Relaxed structures from a DFT study of Co2(CO)8 adsorbed on bare CoSi2(111), ending in a Si-Co-Si trilayer

They can include metastable forms and reference structures, such as a clean host or a free molecule. Learned potentials proposed many of the starting structures, and made any amorphous part.

A slab (8 C, 29 Co, 8 O and 54 Si atoms), relaxed in r2SCAN+rVV10 with the first 27 atoms held:
99
Lattice="11.2586 0 0 -5.6293 9.7502 0 0 0 29" pbc="T T F"
Si 0 0 5
Si 3.753 0 5
Si 7.506 0 5
Si -1.876 3.25 5
Si 1.876 3.25 5
Si 5.629 3.25 5
Si -3.753 6.5 5
Si 0 6.5 5
Si 3.753 6.5 5
Co 0 2.167 5.766
Co 3.753 2.167 5.766
Co 7.506 2.167 5.766
Co -1.876 5.417 5.766
Co 1.876 5.417 5.766
Co 5.629 5.417 5.766
Co -3.753 8.667 5.766
Co 0 8.667 5.766
Co 3.753 8.667 5.766
Si 1.876 1.083 6.532
Si 5.629 1.083 6.532
Si 9.382 1.083 6.532
Si 0 4.333 6.532
Si 3.753 4.333 6.532
Si 7.506 4.333 6.532
Si -1.876 7.583 6.532
Si 1.876 7.583 6.532
Si 5.629 7.583 6.532
Si -0.004 2.158 8.039
Si 3.766 2.166 8.041
Si 7.513 2.17 8.041
Si -1.882 5.404 8.039
Si 1.887 5.417 8.046
Si 5.635 5.415 8.037
Si -3.76 8.674 8.041
Si 0.003 8.673 8.046
Si 3.762 8.673 8.045
Co 1.878 1.09 8.826
Co 9.39 1.08 8.849
Co 0 4.32 8.828
Co 3.764 4.33 8.836
Co 7.506 4.334 8.845
Co -1.881 7.582 8.838
Co 5.631 7.584 8.85
Co 5.643 1.08 8.857
Co 1.885 7.596 8.862
Si -0.001 6.493 9.531
Si 0.006 -0.001 9.611
Si 3.754 0.003 9.576
Si 7.519 0.011 9.634
Si 9.382 3.247 9.63
Si 1.884 3.251 9.614
Si 5.634 3.252 9.638
Si 3.762 6.496 9.61
Si 7.501 6.492 9.627
Si 1.878 1.088 11.11
Si -0.004 4.311 11.115
Si 3.767 4.326 11.121
Si 7.506 4.343 11.127
Si -1.913 7.57 11.13
Si 5.643 7.578 11.146
Si 5.661 1.088 11.158
Si 9.389 1.081 11.15
Si 1.903 7.619 11.162
Co 0 6.505 11.793
Co 0 0.006 11.902
Co 3.762 0.011 11.855
Co -1.87 3.243 11.929
Co 1.883 3.243 11.908
Co 5.626 3.247 11.941
Co 3.755 6.502 11.901
Co 7.5 6.501 11.937
Co 7.54 0.021 12.05
Si -1.865 5.414 12.546
Si 1.866 5.398 12.47
Si -0.062 8.64 12.51
Si -3.738 8.688 12.534
Si 0.025 2.183 12.556
Si 3.744 2.171 12.555
Si 7.497 2.242 12.566
Si 5.625 5.408 12.585
Si 3.823 8.625 12.671
C 1.763 9.236 13.809
O 0.6 8.736 14.158
Co 3.276 8.912 15.001
C 9.275 0.887 15.264
C 2.542 7.347 15.421
C 4.943 8.35 15.36
O 9.578 1.968 15.472
O 5.997 7.962 15.549
O 2.104 6.331 15.697
O 6.007 1.475 15.848
C 6.708 0.761 16.396
Co 2.127 9.475 17.386
C 0.861 8.332 17.893
C 3.509 8.485 17.87
O 0.044 7.626 18.259
O 4.361 7.854 18.301
C 8.171 1.04 18.487
O 8.407 1.873 19.231

A slab (8 C, 29 Co, 8 O and 54 Si atoms), relaxed in r2SCAN+rVV10 with the first 27 atoms held:
99
Lattice="11.2586 0 0 -5.6293 9.7502 0 0 0 29" pbc="T T F"
Si 0 0 5
Si 3.753 0 5
Si 7.506 0 5
Si -1.876 3.25 5
Si 1.876 3.25 5
Si 5.629 3.25 5
Si -3.753 6.5 5
Si 0 6.5 5
Si 3.753 6.5 5
Co 0 2.167 5.766
Co 3.753 2.167 5.766
Co 7.506 2.167 5.766
Co -1.876 5.417 5.766
Co 1.876 5.417 5.766
Co 5.629 5.417 5.766
Co -3.753 8.667 5.766
Co 0 8.667 5.766
Co 3.753 8.667 5.766
Si 1.876 1.083 6.532
Si 5.629 1.083 6.532
Si 9.382 1.083 6.532
Si 0 4.333 6.532
Si 3.753 4.333 6.532
Si 7.506 4.333 6.532
Si -1.876 7.583 6.532
Si 1.876 7.583 6.532
Si 5.629 7.583 6.532
Si -0.007 2.163 8.038
Si 3.761 2.17 8.046
Si 7.518 2.166 8.045
Si -1.872 5.402 8.042
Si 1.885 5.423 8.041
Si 5.634 5.416 8.037
Si -3.764 8.662 8.039
Si 0.009 8.661 8.046
Si 3.761 8.666 8.042
Co 1.868 1.084 8.828
Co 9.386 1.084 8.85
Co 0.009 4.325 8.826
Co 3.759 4.336 8.836
Co 7.511 4.328 8.849
Co -1.877 7.574 8.839
Co 5.633 7.576 8.846
Co 5.648 1.077 8.863
Co 1.883 7.59 8.857
Si -1.881 9.747 9.532
Si -1.871 3.249 9.612
Si 1.883 3.25 9.613
Si 5.635 3.252 9.611
Si 0.006 6.493 9.578
Si 3.76 6.495 9.637
Si 7.499 6.492 9.627
Si 1.896 9.748 9.635
Si 5.63 9.744 9.63
Si 1.862 1.077 11.116
Si 0.01 4.32 11.109
Si 3.759 4.337 11.121
Si 7.513 4.334 11.144
Si -1.9 7.545 11.13
Si 5.643 7.566 11.129
Si 5.68 1.076 11.163
Si 9.391 1.078 11.15
Si 1.902 7.596 11.158
Co -1.867 9.737 11.794
Co 0.001 -0.001 11.928
Co -1.867 3.238 11.903
Co 1.878 3.249 11.907
Co 5.636 3.24 11.902
Co 0.018 6.493 11.857
Co 3.752 6.489 11.939
Co 7.508 6.483 11.937
Co 7.545 0.011 12.052
Si 3.734 2.16 12.472
Si -1.848 5.413 12.535
Si -0.05 8.618 12.512
Si -3.748 8.671 12.546
Si 0.029 2.174 12.556
Si 1.878 5.401 12.554
Si 5.62 5.411 12.586
Si 3.815 8.614 12.565
Si 7.508 2.241 12.672
C 7.007 0.153 13.811
O 0.363 9.146 14.159
Co 7.483 1.626 15.002
C 9.16 1.076 15.266
C 5.76 1.771 15.422
C 7.832 3.351 15.356
O 10.246 0.789 15.474
O 8.027 4.458 15.541
O 4.66 1.9 15.694
O 2.375 7.724 15.883
C 2.116 8.695 16.422
Co 7.386 0.38 17.405
C 7.217 2.076 17.874
C 0.143 9.609 17.94
O 7.095 3.133 18.294
O -0.871 9.259 18.326
C 8.748 0.095 18.492
O 3.966 9.642 19.229

A slab (8 C, 29 Co, 8 O and 54 Si atoms), relaxed in r2SCAN+rVV10 with the first 27 atoms held:
99
Lattice="11.2586 0 0 -5.6293 9.7502 0 0 0 29" pbc="T T F"
Si 0 0 5
Si 3.753 0 5
Si 7.506 0 5
Si -1.876 3.25 5
Si 1.876 3.25 5
Si 5.629 3.25 5
Si -3.753 6.5 5
Si 0 6.5 5
Si 3.753 6.5 5
Co 0 2.167 5.766
Co 3.753 2.167 5.766
Co 7.506 2.167 5.766
Co -1.876 5.417 5.766
Co 1.876 5.417 5.766
Co 5.629 5.417 5.766
Co -3.753 8.667 5.766
Co 0 8.667 5.766
Co 3.753 8.667 5.766
Si 1.876 1.083 6.532
Si 5.629 1.083 6.532
Si 9.382 1.083 6.532
Si 0 4.333 6.532
Si 3.753 4.333 6.532
Si 7.506 4.333 6.532
Si -1.876 7.583 6.532
Si 1.876 7.583 6.532
Si 5.629 7.583 6.532
Si 3.738 2.178 8.036
Si 7.525 2.186 8.039
Si -1.836 5.357 8.001
Si 1.848 5.415 8.03
Si 5.569 5.395 8.021
Si -3.752 8.698 8.01
Si 0.069 8.702 8.003
Si -0.019 2.166 8.061
Si 3.735 8.663 8.07
Co 5.662 1.111 8.808
Co 3.715 4.332 8.841
Co -1.762 7.572 8.775
Co 1.883 1.042 8.914
Co 9.36 1.095 8.867
Co -0.021 4.332 8.892
Co 7.474 4.355 8.891
Co 1.842 7.569 8.9
Co 5.654 7.553 8.917
Si -3.638 6.541 9.164
Si -1.802 9.727 9.402
Si 1.845 3.241 9.627
Si 5.582 3.238 9.616
Si 3.7 6.49 9.636
Si 7.488 0.002 9.657
Si 11.199 0.011 9.652
Si 9.35 3.247 9.684
Si 0.001 6.463 9.695
Si 5.545 1.093 11.094
Si 3.669 4.311 11.105
Si -1.939 7.506 11.052
Si 1.69 1.107 11.24
Si 9.274 1.125 11.178
Si 7.392 4.199 11.184
Si -0.093 4.332 11.178
Si 1.729 7.579 11.211
Si 5.373 7.659 11.205
Co 7.225 6.438 11.256
Co -2.027 9.721 11.606
Co 5.524 3.215 11.938
Co 1.78 3.255 11.909
Co 11.122 0.004 11.964
Co 9.267 3.339 12.019
Co 3.605 6.507 11.954
Co 1.73 9.747 11.955
Co -0.186 6.404 12.324
Si -3.861 8.503 12.37
Si 3.65 2.119 12.471
Si 1.842 5.369 12.541
Si 5.477 5.396 12.464
Si 7.404 2.138 12.642
Si -0.13 2.172 12.648
Si -2.367 5.621 12.646
Si -0.203 8.707 12.557
Si 3.608 8.691 12.638
O -3.435 7.911 13.904
C -0.049 5.67 14.003
C -2.568 6.891 14.171
O 0.061 4.728 14.705
Co -0.668 7.526 14.669
C -1.293 9.149 15.075
C 1.028 7.883 15.152
O 3.958 0.407 15.45
O 2.071 8.105 15.546
O 8.181 3.603 15.648
C 8.417 4.714 15.749
Co -2.557 6.43 16.148
C -3.912 7.603 16.329
C -0.719 6.639 16.497
O 6.455 8.287 16.51
O 0.089 6.418 17.299
C -2.679 6.114 17.889
O -2.796 5.896 18.999

A slab (8 C, 29 Co, 8 O and 54 Si atoms), relaxed in r2SCAN+rVV10 with the first 27 atoms held:
99
Lattice="11.2586 0 0 -5.6293 9.7502 0 0 0 29" pbc="T T F"
Si 0 0 5
Si 3.753 0 5
Si 7.506 0 5
Si -1.876 3.25 5
Si 1.876 3.25 5
Si 5.629 3.25 5
Si -3.753 6.5 5
Si 0 6.5 5
Si 3.753 6.5 5
Co 0 2.167 5.766
Co 3.753 2.167 5.766
Co 7.506 2.167 5.766
Co -1.876 5.417 5.766
Co 1.876 5.417 5.766
Co 5.629 5.417 5.766
Co -3.753 8.667 5.766
Co 0 8.667 5.766
Co 3.753 8.667 5.766
Si 1.876 1.083 6.532
Si 5.629 1.083 6.532
Si 9.382 1.083 6.532
Si 0 4.333 6.532
Si 3.753 4.333 6.532
Si 7.506 4.333 6.532
Si -1.876 7.583 6.532
Si 1.876 7.583 6.532
Si 5.629 7.583 6.532
Si -0.003 2.167 8.04
Si 3.763 2.17 8.041
Si 7.521 2.166 8.038
Si -1.87 5.413 8.042
Si 1.889 5.421 8.049
Si -3.763 8.672 8.047
Si 0.007 8.658 8.035
Si 3.756 8.665 8.043
Si 5.633 5.427 8.054
Co 1.874 1.095 8.839
Co 5.653 1.079 8.814
Co 9.389 1.076 8.842
Co 3.759 4.338 8.845
Co -1.889 7.576 8.827
Co 1.887 7.58 8.843
Co 0.012 4.335 8.851
Co 7.518 4.332 8.852
Co 5.628 7.588 8.858
Si 3.761 0.002 9.52
Si -1.864 3.242 9.56
Si 5.636 3.244 9.575
Si 1.885 3.264 9.613
Si 0.004 6.506 9.568
Si 3.749 6.499 9.626
Si 7.496 6.495 9.605
Si -5.618 9.749 9.611
Si 1.889 9.741 9.623
Si 1.884 1.132 11.131
Si 5.67 1.096 11.078
Si 9.414 1.058 11.126
Si 3.779 4.329 11.132
Si 0.029 4.376 11.14
Si -1.927 7.607 11.097
Si 7.506 4.332 11.155
Si 1.856 7.568 11.15
Si 5.635 7.558 11.17
Co 3.777 0.039 11.77
Co -1.85 3.25 11.83
Co 5.653 3.244 11.863
Co 1.888 3.306 11.926
Co 3.734 6.495 11.927
Co -0.086 6.565 11.929
Co -5.59 9.729 11.908
Co 1.903 9.74 11.928
Co 7.489 6.474 11.983
Si 0.018 2.14 12.518
Si 7.514 2.136 12.484
Si 3.764 2.162 12.506
Si -3.684 8.727 12.532
Si 0.001 8.758 12.494
Si -1.901 5.374 12.568
Si 5.587 5.39 12.608
Si 1.862 5.456 12.638
Si 3.771 8.68 12.566
C -0.26 6.096 13.733
C -3.268 6.741 13.848
O -3.194 8.105 14.054
O 0.898 5.673 14.173
C 5.295 5.037 14.618
Co -1.852 5.68 14.859
C 8.005 4.295 15.121
O 4.355 4.54 15.11
O 7.965 3.13 15.225
Co 6.891 5.797 15.316
C -0.853 4.447 15.709
C 6.178 7.413 15.706
O 5.661 8.384 15.989
C -1.67 7.006 16.05
O -0.242 3.65 16.242
O -1.535 7.865 16.784
C 6.561 5.17 16.95
O 6.393 4.801 18.014

A slab (8 C, 29 Co, 8 O and 54 Si atoms), relaxed in r2SCAN+rVV10 with the first 27 atoms held:
99
Lattice="11.2586 0 0 -5.6293 9.7502 0 0 0 29" pbc="T T F"
Si 0 0 5
Si 3.753 0 5
Si 7.506 0 5
Si -1.876 3.25 5
Si 1.876 3.25 5
Si 5.629 3.25 5
Si -3.753 6.5 5
Si 0 6.5 5
Si 3.753 6.5 5
Co 0 2.167 5.766
Co 3.753 2.167 5.766
Co 7.506 2.167 5.766
Co -1.876 5.417 5.766
Co 1.876 5.417 5.766
Co 5.629 5.417 5.766
Co -3.753 8.667 5.766
Co 0 8.667 5.766
Co 3.753 8.667 5.766
Si 1.876 1.083 6.532
Si 5.629 1.083 6.532
Si 9.382 1.083 6.532
Si 0 4.333 6.532
Si 3.753 4.333 6.532
Si 7.506 4.333 6.532
Si -1.876 7.583 6.532
Si 1.876 7.583 6.532
Si 5.629 7.583 6.532
Si 0.006 2.161 8.041
Si 3.758 2.162 8.042
Si 7.511 2.162 8.043
Si -1.87 5.415 8.042
Si 1.882 5.415 8.042
Si 5.634 5.416 8.041
Si -3.748 8.665 8.041
Si 0.005 8.664 8.042
Si 3.759 8.664 8.041
Co 1.882 1.079 8.845
Co 5.634 1.079 8.845
Co 9.388 1.079 8.845
Co 0.006 4.329 8.841
Co 3.757 4.33 8.842
Co 7.511 4.332 8.841
Co -1.872 7.582 8.844
Co 1.883 7.582 8.844
Co 5.635 7.582 8.844
Si -1.871 3.246 9.629
Si 1.882 3.246 9.635
Si 5.634 3.247 9.626
Si -3.748 6.499 9.632
Si 0.005 6.497 9.626
Si 3.758 6.498 9.632
Si -5.624 9.748 9.64
Si -1.872 9.748 9.64
Si 1.882 9.748 9.639
Si 1.887 1.075 11.139
Si 5.64 1.074 11.141
Si 9.394 1.075 11.141
Si 0.011 4.326 11.135
Si 3.763 4.328 11.136
Si 7.516 4.33 11.136
Si -1.867 7.581 11.14
Si 1.889 7.581 11.14
Si 5.641 7.58 11.139
Co -1.867 3.245 11.922
Co 1.885 3.244 11.932
Co 5.638 3.245 11.917
Co -3.743 6.496 11.927
Co 0.01 6.495 11.916
Co 3.762 6.496 11.926
Co -5.619 9.746 11.938
Co -1.867 9.745 11.939
Co 1.886 9.745 11.938
Si 0.006 2.164 12.588
Si 3.759 2.164 12.584
Si 7.512 2.165 12.576
Si -1.868 5.413 12.577
Si 1.882 5.412 12.575
Si 5.636 5.413 12.583
Si -3.746 8.664 12.596
Si 0.007 8.663 12.59
Si 3.76 8.664 12.594
O 5.646 1.532 15.503
O 1.847 7.161 15.495
O 9.314 1.468 15.644
O -1.855 7.232 15.638
C 5.564 0.638 16.215
C 1.927 8.049 16.213
C 8.697 0.747 16.279
C -1.221 7.942 16.268
Co -0.357 9.059 17.344
Co 2.215 9.37 17.352
C 4.166 0.205 18.397
C 3.323 8.469 18.4
C 0.18 7.87 18.542
C 7.304 0.8 18.559
O 3.402 0.754 19.043
O 4.087 7.917 19.044
O 7.026 1.581 19.347
O 0.454 7.082 19.326

A slab (8 C, 29 Co, 8 O and 54 Si atoms), relaxed in r2SCAN+rVV10 with the first 27 atoms held:
99
Lattice="11.2586 0 0 -5.6293 9.7502 0 0 0 29" pbc="T T F"
Si 0 0 5
Si 3.753 0 5
Si 7.506 0 5
Si -1.876 3.25 5
Si 1.876 3.25 5
Si 5.629 3.25 5
Si -3.753 6.5 5
Si 0 6.5 5
Si 3.753 6.5 5
Co 0 2.167 5.766
Co 3.753 2.167 5.766
Co 7.506 2.167 5.766
Co -1.876 5.417 5.766
Co 1.876 5.417 5.766
Co 5.629 5.417 5.766
Co -3.753 8.667 5.766
Co 0 8.667 5.766
Co 3.753 8.667 5.766
Si 1.876 1.083 6.532
Si 5.629 1.083 6.532
Si 9.382 1.083 6.532
Si 0 4.333 6.532
Si 3.753 4.333 6.532
Si 7.506 4.333 6.532
Si -1.876 7.583 6.532
Si 1.876 7.583 6.532
Si 5.629 7.583 6.532
Si 3.707 2.182 8.017
Si 7.542 2.2 8.046
Si -1.876 5.406 8.041
Si 1.843 5.405 8.017
Si 5.671 5.447 8.037
Si -0.017 8.608 8.022
Si -3.723 8.669 8.028
Si -0.01 2.172 8.053
Si 3.816 8.668 8.055
Co 5.612 1.077 8.745
Co 3.745 4.378 8.771
Co 1.909 7.555 8.789
Co 1.869 1.086 8.854
Co -0.011 4.328 8.865
Co -1.876 7.557 8.879
Co 5.703 7.582 8.901
Co 9.368 1.098 9.004
Co 7.519 4.337 9.074
Si 5.556 3.222 9.376
Si 1.814 9.707 9.37
Si 0.044 0.009 9.626
Si 1.903 3.28 9.592
Si 0.038 6.505 9.628
Si 3.791 6.521 9.586
Si -1.861 9.748 9.564
Si -1.807 3.288 9.743
Si -3.694 6.537 9.702
Si 5.711 1.135 11.004
Si 3.838 4.405 11.03
Si 2.025 1.158 11.146
Si 1.998 7.618 11.059
Si 0.116 4.369 11.161
Si -1.79 7.634 11.173
Si 5.815 7.652 11.2
Si 9.608 1.247 11.292
Si 7.76 4.492 11.355
Co 7.688 0.107 11.579
Co 5.823 3.37 11.579
Co 3.925 0.084 11.841
Co 0.154 0.075 11.921
Co 2.04 3.333 11.873
Co 0.15 6.588 11.922
Co 3.89 6.567 11.893
Co -1.731 3.331 12.303
Si 7.505 2.18 12.391
Si 3.959 2.288 12.416
Si 5.662 5.421 12.444
Co -3.608 6.551 12.435
Si 3.847 8.726 12.412
Si 0.21 8.78 12.41
Si 2.022 5.499 12.53
Si -3.561 8.828 12.602
Si 0.263 2.248 12.692
Si -1.576 5.538 12.69
C 8.878 2.754 13.9
O 7.779 2.176 14.173
C 7.481 5.966 14.174
Co -3.622 7.909 14.692
Co -0.794 3.065 14.757
O 7.376 5.017 14.871
C -3.489 9.621 15.014
C 0.836 3.72 15.167
O 2.249 0.961 15.36
C -0.748 1.451 15.462
C -2.08 7.514 15.487
O 1.82 4.109 15.585
C 6.123 7.565 15.575
O 10.443 0.455 16.014
O -1.098 7.324 16.041
C -1.559 4.003 16.069
O 5.202 7.286 16.187
O -1.968 4.492 17.011

A slab (8 C, 29 Co, 8 O and 54 Si atoms), relaxed in rev-vdW-DF2 with the first 27 atoms held:
99
Lattice="11.3464 0 0 -5.6732 9.8263 0 0 0 29.2262" pbc="T T F"
Si 0 0 5.039
Si 3.782 0 5.039
Si 7.564 0 5.039
Si -1.891 3.275 5.039
Si 1.891 3.275 5.039
Si 5.673 3.275 5.039
Si -3.782 6.551 5.039
Si 0 6.551 5.039
Si 3.782 6.551 5.039
Co 0 2.184 5.811
Co 3.782 2.184 5.811
Co 7.565 2.184 5.811
Co -1.891 5.459 5.811
Co 1.891 5.459 5.811
Co 5.673 5.459 5.811
Co -3.782 8.735 5.811
Co 0 8.735 5.811
Co 3.782 8.735 5.811
Si 1.891 1.091 6.583
Si 5.673 1.091 6.583
Si 9.455 1.091 6.583
Si 0 4.367 6.583
Si 3.782 4.367 6.583
Si 7.564 4.367 6.583
Si -1.891 7.642 6.583
Si 1.891 7.642 6.583
Si 5.673 7.642 6.583
Si -0.003 2.175 8.099
Si 3.795 2.183 8.103
Si 7.571 2.187 8.103
Si -1.896 5.444 8.101
Si 1.901 5.458 8.11
Si 5.679 5.456 8.099
Si -3.79 8.745 8.102
Si 0.001 8.741 8.111
Si 3.792 8.742 8.109
Co 1.893 1.102 8.897
Co 5.687 1.089 8.93
Co 9.463 1.091 8.92
Co 0.002 4.35 8.899
Co 3.792 4.362 8.908
Co 7.564 4.366 8.918
Co -1.899 7.64 8.905
Co 5.677 7.642 8.918
Co 1.899 7.656 8.935
Si -0.003 6.541 9.616
Si 0.008 0 9.693
Si 3.783 0.003 9.659
Si 7.579 0.011 9.72
Si -1.89 3.273 9.718
Si 1.899 3.277 9.706
Si 5.678 3.278 9.726
Si 3.792 6.546 9.692
Si 7.559 6.54 9.712
Si 1.893 1.097 11.202
Si 9.464 1.093 11.241
Si -0.002 4.35 11.207
Si 3.796 4.362 11.214
Si 7.566 4.377 11.221
Si -1.935 7.625 11.211
Si 5.691 7.635 11.231
Si 5.713 1.096 11.252
Si 1.917 7.681 11.258
Co -0.002 6.56 11.895
Co -0.002 0.005 11.999
Co 3.793 0.011 11.954
Co -1.882 3.27 12.034
Co 1.899 3.271 12.02
Co 5.668 3.273 12.047
Co 7.557 6.549 12.042
Co 3.784 6.556 11.999
Co 7.61 0.021 12.157
Si 1.879 5.445 12.611
Si -0.068 8.705 12.624
Si 0.028 2.201 12.69
Si 3.772 2.187 12.693
Si 7.556 2.265 12.703
Si -1.877 5.46 12.688
Si 5.666 5.453 12.723
Si -3.765 8.755 12.668
Si 3.861 8.688 12.799
C 1.794 9.318 13.933
O 0.627 8.825 14.286
Co 3.312 9.001 15.145
C 9.346 0.912 15.405
C 4.99 8.445 15.502
O 9.662 2.002 15.6
C 2.577 7.428 15.57
O 6.057 8.061 15.682
O 2.143 6.399 15.841
O 6.046 1.511 16.006
C 6.761 0.797 16.556
Co 2.144 9.589 17.558
C 3.535 8.591 18.043
C 0.868 8.447 18.084
O 0.042 7.747 18.465
O 4.387 7.957 18.491
C 8.239 1.09 18.662
O 8.478 1.93 19.409

A slab (8 C, 29 Co, 8 O and 54 Si atoms), relaxed in vdW-DF2 with the first 27 atoms held:
99
Lattice="11.6053 0 0 -5.8027 10.0505 0 0 0 29.8932" pbc="T T F"
Si 0 0 5.154
Si 3.869 0 5.154
Si 7.737 0 5.154
Si -1.934 3.35 5.154
Si 1.934 3.35 5.154
Si 5.802 3.35 5.154
Si -3.869 6.7 5.154
Si 0 6.7 5.154
Si 3.869 6.7 5.154
Co 0 2.234 5.944
Co 3.869 2.234 5.944
Co 7.737 2.234 5.944
Co -1.934 5.584 5.944
Co 1.934 5.584 5.944
Co 5.802 5.584 5.944
Co -3.869 8.934 5.944
Co 0 8.934 5.944
Co 3.869 8.934 5.944
Si 1.934 1.116 6.733
Si 5.802 1.116 6.733
Si 9.671 1.116 6.733
Si 0 4.466 6.733
Si 3.869 4.466 6.733
Si 7.737 4.466 6.733
Si -1.934 7.817 6.733
Si 1.934 7.817 6.733
Si 5.802 7.817 6.733
Si -0.005 2.22 8.274
Si 3.892 2.225 8.288
Si 7.751 2.233 8.282
Si -1.933 5.563 8.281
Si 1.945 5.589 8.295
Si 5.812 5.58 8.279
Si -0.001 8.936 8.295
Si 3.884 8.941 8.29
Si -3.879 8.951 8.281
Co 1.935 1.132 9.101
Co 9.682 1.114 9.124
Co 0.007 4.443 9.103
Co 3.879 4.46 9.108
Co 7.742 4.462 9.125
Co -1.947 7.811 9.104
Co 5.812 7.817 9.122
Co 5.83 1.106 9.155
Co 1.944 7.838 9.161
Si -0.01 6.685 9.824
Si 0.011 0 9.936
Si 3.863 -0.001 9.87
Si 1.945 3.351 9.947
Si 3.885 6.694 9.925
Si 7.732 6.686 9.942
Si 7.765 0.013 9.989
Si -1.927 3.346 9.958
Si 5.807 3.357 9.956
Si 1.937 1.119 11.47
Si 5.871 1.116 11.543
Si 9.681 1.117 11.497
Si 0.002 4.449 11.474
Si 3.886 4.461 11.475
Si 7.746 4.474 11.486
Si -1.992 7.788 11.467
Si 5.837 7.805 11.49
Si 1.981 7.875 11.555
Co 0.006 6.719 12.148
Co 3.888 0.012 12.207
Co -0.001 0.007 12.291
Co -1.916 3.34 12.322
Co 1.946 3.344 12.307
Co 5.798 3.348 12.32
Co 3.883 6.698 12.277
Co 7.736 6.69 12.321
Co 7.809 0.024 12.52
Si 1.927 5.565 12.92
Si -0.087 8.896 12.909
Si 3.858 2.243 13.006
Si 0.041 2.257 13.027
Si 7.722 2.346 13.029
Si -1.911 5.586 13.004
Si 5.802 5.579 13.047
Si -3.849 8.952 12.995
Si 4.004 8.851 13.122
C 1.736 9.545 14.323
O 0.563 9.058 14.628
Co 3.291 9.248 15.542
C 9.382 1 15.829
C 2.692 7.564 15.942
O 9.654 2.089 16.068
C 5.01 8.811 16.106
O 2.417 6.475 16.184
O 6.084 8.523 16.386
O 6.262 2.049 16.531
C 6.705 1.154 17.112
O -0.31 7.426 17.577
C 0.425 8.298 17.737
Co 1.491 9.768 18.096
C 3.176 9.501 18.755
O 4.205 9.341 19.258
C 6.574 0.227 19.68
O 6.112 0.546 20.684

The free adsorbate (8 C, 2 Co and 8 O atoms), relaxed in rev-vdW-DF2:
18
pbc="F F F"
Co 0.125 0.971 -0.862
C 1.465 -0.125 -1.277
O 2.355 -0.773 -1.617
C -0.673 0.966 -2.459
O -1.159 1.018 -3.498
C 1.109 2.431 -0.564
O 1.725 3.392 -0.432
C -1.293 1.455 0.099
O -2.217 1.848 0.664
Co -0.125 -0.971 0.862
C -1.404 -1.013 2.107
O -2.203 -1.096 2.928
C 0.953 0.18 1.688
O 1.653 0.864 2.298
C -1.124 -1.51 -0.509
O -1.79 -1.939 -1.345
C 0.966 -2.383 0.916
O 1.634 -3.314 1.001

The free adsorbate (8 C, 2 Co and 8 O atoms), relaxed in vdW-DF2:
18
pbc="F F F"
Co 0.133 1.033 -0.92
C 1.496 -0.102 -1.348
O 2.382 -0.757 -1.688
C -0.701 1.023 -2.556
O -1.198 1.076 -3.591
C 1.161 2.521 -0.605
O 1.788 3.474 -0.467
C -1.314 1.532 0.073
O -2.234 1.924 0.645
Co -0.133 -1.032 0.92
C -1.46 -1.075 2.188
O -2.267 -1.159 3.003
C 0.96 0.158 1.767
O 1.653 0.849 2.377
C -1.149 -1.585 -0.491
O -1.812 -2.012 -1.331
C 1.007 -2.471 0.97
O 1.687 -3.395 1.052

A slab (8 C, 29 Co, 8 O and 54 Si atoms), relaxed in rev-vdW-DF2 with the first 27 atoms held:
99
Lattice="11.3464 0 0 -5.6732 9.8263 0 0 0 29.2262" pbc="T T F"
Si 0 0 5.039
Si 3.782 0 5.039
Si 7.564 0 5.039
Si -1.891 3.275 5.039
Si 1.891 3.275 5.039
Si 5.673 3.275 5.039
Si -3.782 6.551 5.039
Si 0 6.551 5.039
Si 3.782 6.551 5.039
Co 0 2.184 5.811
Co 3.782 2.184 5.811
Co 7.565 2.184 5.811
Co -1.891 5.459 5.811
Co 1.891 5.459 5.811
Co 5.673 5.459 5.811
Co -3.782 8.735 5.811
Co 0 8.735 5.811
Co 3.782 8.735 5.811
Si 1.891 1.091 6.583
Si 5.673 1.091 6.583
Si 9.455 1.091 6.583
Si 0 4.367 6.583
Si 3.782 4.367 6.583
Si 7.564 4.367 6.583
Si -1.891 7.642 6.583
Si 1.891 7.642 6.583
Si 5.673 7.642 6.583
Si -0.007 2.194 8.096
Si 3.766 2.198 8.101
Si 7.585 2.224 8.113
Si 1.856 5.448 8.093
Si -1.886 5.459 8.078
Si 5.699 5.459 8.097
Si -3.782 8.714 8.096
Si -0.014 8.697 8.108
Si 3.81 8.731 8.119
Co 1.882 1.082 8.909
Co 5.679 1.096 8.86
Co -0.031 4.356 8.926
Co 3.773 4.393 8.862
Co -1.908 7.616 8.949
Co 1.9 7.623 8.885
Co 9.461 1.121 8.956
Co 7.608 4.399 9.023
Co 5.706 7.617 8.967
Si 5.66 3.284 9.591
Si -1.889 9.816 9.628
Si 1.886 9.816 9.575
Si 1.89 3.288 9.651
Si 0.005 6.539 9.704
Si 3.788 6.554 9.7
Si -5.668 9.824 9.653
Si -1.877 3.281 9.801
Si -3.767 6.561 9.778
Si 3.759 4.379 11.145
Si 1.92 1.11 11.227
Si 5.629 1.075 11.15
Si -0.004 4.337 11.232
Si 1.901 7.616 11.184
Si 9.472 1.144 11.281
Si -1.917 7.617 11.268
Si 5.734 7.621 11.289
Si 7.618 4.416 11.357
Co 7.556 -0.001 11.843
Co 0.01 0.019 11.943
Co 1.909 3.293 11.945
Co 5.669 3.288 11.852
Co -1.88 9.82 11.922
Co 0.014 6.546 12.009
Co 3.801 6.558 12.019
Co 9.451 3.261 12.372
Co 7.585 6.511 12.526
Si 7.412 2.118 12.573
Si 3.805 2.21 12.611
Si 5.571 5.379 12.645
Si 0.028 8.74 12.611
Si 3.76 8.745 12.586
Si 0.107 2.175 12.74
Si 1.916 5.477 12.666
Si -3.773 8.811 12.686
Si -1.737 5.479 12.767
C 8.873 2.72 14.021
C 7.47 5.939 14.291
O 7.787 2.145 14.364
Co -0.854 3.04 14.84
Co -3.721 7.888 14.796
O 7.38 4.987 14.999
C -3.578 9.614 15.104
C 0.795 3.687 15.239
O 2.211 0.886 15.449
C -0.813 1.426 15.578
C -2.161 7.514 15.595
O 1.784 4.064 15.682
C 6.096 7.564 15.681
O 10.454 0.442 16.165
C -1.598 3.991 16.169
O -1.168 7.356 16.157
O 5.157 7.308 16.292
O -1.99 4.474 17.132
